Relaxed structures: PbTiO3/SrSnO3 on NdScO3(001)

Each layer is strained to the substrate's lattice, and an alloy is one ordered cell. In a superlattice, the layers' middles were held while the interfaces relaxed.

A superlattice of the two layers (O72Pb11Sn13Sr13Ti11), relaxed in r2SCAN:
120
Lattice="5.683 0 0 0 5.683 0 0 0 47.7022" pbc="T T T"
O 4.211 1.301 0.063
O 4.372 4.211 0.076
Pb 5.664 3.146 1.92
O 0.173 5.595 1.91
Pb 2.878 0.223 1.957
O 2.652 2.698 1.951
O 4.259 4.178 3.734
Ti 0.014 0.177 3.837
O 4.256 1.33 3.753
Ti 2.837 3.003 3.871
O 1.43 1.338 3.995
O 1.42 4.183 3.974
Pb 2.837 0.205 5.818
O 2.999 2.759 5.796
Pb 0.015 3.062 5.812
O 5.527 5.584 5.796
O 1.42 1.421 7.606
O 1.421 4.263 7.606
Ti 0 0 7.732
Ti 2.841 2.841 7.732
O 4.262 1.42 7.858
O 4.263 4.262 7.858
O 0.16 0 9.665
Pb 2.873 0 9.665
O 2.682 2.841 9.665
Pb 5.651 2.842 9.665
O 4.262 1.42 11.472
O 4.263 4.262 11.472
Ti 0 0 11.598
Ti 2.841 2.841 11.598
O 1.42 1.421 11.725
O 1.421 4.263 11.725
Pb 2.81 0 13.531
O 5.523 0 13.531
Pb 0.032 2.841 13.531
O 3.001 2.842 13.531
O 1.332 1.435 15.377
O 1.35 4.276 15.358
Ti 3 2.84 15.477
Ti 0.134 5.667 15.458
O 4.187 1.434 15.555
O 4.194 4.269 15.556
O 5.654 0.03 17.408
Pb 0.256 2.755 17.395
O 2.628 2.865 17.408
Pb 3.13 5.658 17.396
O 4.173 1.439 19.244
Ti 3.015 2.852 19.345
O 4.173 4.302 19.269
Ti 0.128 5.66 19.37
O 1.327 1.437 19.455
O 1.366 4.313 19.469
Sr 2.903 0.039 21.223
Pb 0.182 2.781 21.238
O 5.445 0.051 21.27
O 2.918 2.803 21.265
O 1.192 1.642 23.129
O 1.674 4.503 23.096
Sn 2.851 2.832 23.326
Sn 0.011 5.653 23.317
O 4.039 1.186 23.526
O 4.462 4.055 23.579
O 0.344 0.061 25.349
Sr 5.662 2.684 25.346
Sr 2.868 5.532 25.339
O 2.498 2.896 25.352
O 4.059 1.213 27.104
O 4.472 4.052 27.106
Sn 2.846 2.838 27.379
Sn 5.682 5.679 27.378
O 1.218 1.62 27.648
O 1.627 4.462 27.647
Sr 2.813 0.151 29.403
O 3.209 2.769 29.406
Sr 0.03 2.992 29.403
O 5.318 5.611 29.406
O 1.216 1.624 31.156
O 1.626 4.466 31.156
Sn 0 0 31.432
Sn 2.841 2.841 31.432
O 4.057 1.217 31.709
O 4.467 4.059 31.709
O 0.365 0.07 33.466
Sr 5.653 2.689 33.466
O 2.477 2.912 33.466
Sr 2.871 5.53 33.466
O 4.057 1.217 35.223
O 4.467 4.059 35.223
Sn 0 0 35.5
Sn 2.841 2.841 35.5
O 1.216 1.624 35.776
O 1.626 4.466 35.776
Sr 2.812 0.153 37.533
O 3.206 2.771 37.533
Sr 0.03 2.994 37.533
O 5.318 5.613 37.533
O 1.215 1.623 39.288
O 1.624 4.464 39.286
Sn 2.84 2.84 39.56
Sn 5.681 5.682 39.563
O 4.055 1.216 39.841
O 4.465 4.058 39.84
O 0.356 0.064 41.592
Sr 5.649 2.687 41.601
O 2.478 2.911 41.589
Sr 2.867 5.527 41.597
O 4.04 1.197 43.37
O 4.471 4.046 43.381
Sn 2.827 2.831 43.612
Sn 0.002 5.678 43.624
O 1.188 1.638 43.88
O 1.633 4.475 43.888
O 3.161 2.785 45.626
Sr 2.834 0.09 45.692
Sr 0.007 2.964 45.687
O 5.394 5.649 45.677
O 1.332 1.433 47.409
O 1.426 4.339 47.417
Ti 5.678 0.073 47.589
Sn 2.835 2.881 47.632
